Computed properties of Fr3KBrCl3 (Amm2)

This crystal was modelled from Fr3KBr4 (Cmmm; itself a constructed crystal) by replacing 75% of the Br by Cl in an ordered pattern.

HSE06: hybrid DFT (VASP), gave the structure
r2SCAN: meta-GGA DFT (VASP), relaxed for itself
PET-MAD-S 1.6+D3(BJ): machine-learned potential, relaxed for itself

Computing times, on virtual CPUs of a shared Intel Xeon server
Method | k-points | One run
HSE06 (VASP) | 2×2×3 | 5.3 min on 2 CPUs
r2SCAN (VASP) | 3×3×5 | 4.1 min on 1 CPU
PET-MAD-S 1.6+D3(BJ) | n/a | under 1 s on 1 CPU
One run is the wall time to compute the 8-atom cell from scratch, at fixed geometry with those k-points, plus any analysis of its bands, orbitals and charges, which differs between methods. Semilocal runs correct the energies, forces and stresses of HSE06 (VASP) for a coarse k-mesh, and a single run's time leaves them out.

The formation energy's elemental references include the Br2 molecule. The HSE06 k-mesh is coarse, which can put its gap about 0.05 eV off.

Property | HSE06 | r2SCAN | PET-MAD-S 1.6+D3(BJ)
Band gap (eV) | 5.23 | 4.62 | n/a
Formation energy (eV/atom) | −1.956 | −2.118 | −2.143
Volume per atom (Å³) | 44.21 | 43.40 | 42.11
Bulk modulus (GPa) | 13 | 14 | 13
Harmonic-mean electron mass (m_e) | n/a | 0.382 | n/a

In HSE06 the gap is nearly direct; the conduction edge is mainly Fr s and Cl s.

At 0 K, PBEsol in the program VASP finds a vibration that is very soft or unstable.

The crystal is orthorhombic (Amm2). Its primitive cell in JSON:
{"lattice_angstrom": [[-7.1066, 5.0077, 0.0], [7.1066, 5.0077, 0.0], [0.0, 0.0, -4.9691]], "species": ["K", "Br", "Cl", "Cl", "Cl", "Fr", "Fr", "Fr"], "fractional": [[0.5062, 0.5062, 0.0], [0.2697, 0.2697, 0.5], [0.7297, 0.7297, 0.5], [0.7402, 0.261, 0.0], [0.261, 0.7402, 0.0], [0.9929, 0.9929, 0.0], [0.9961, 0.5043, 0.5], [0.5043, 0.9961, 0.5]]}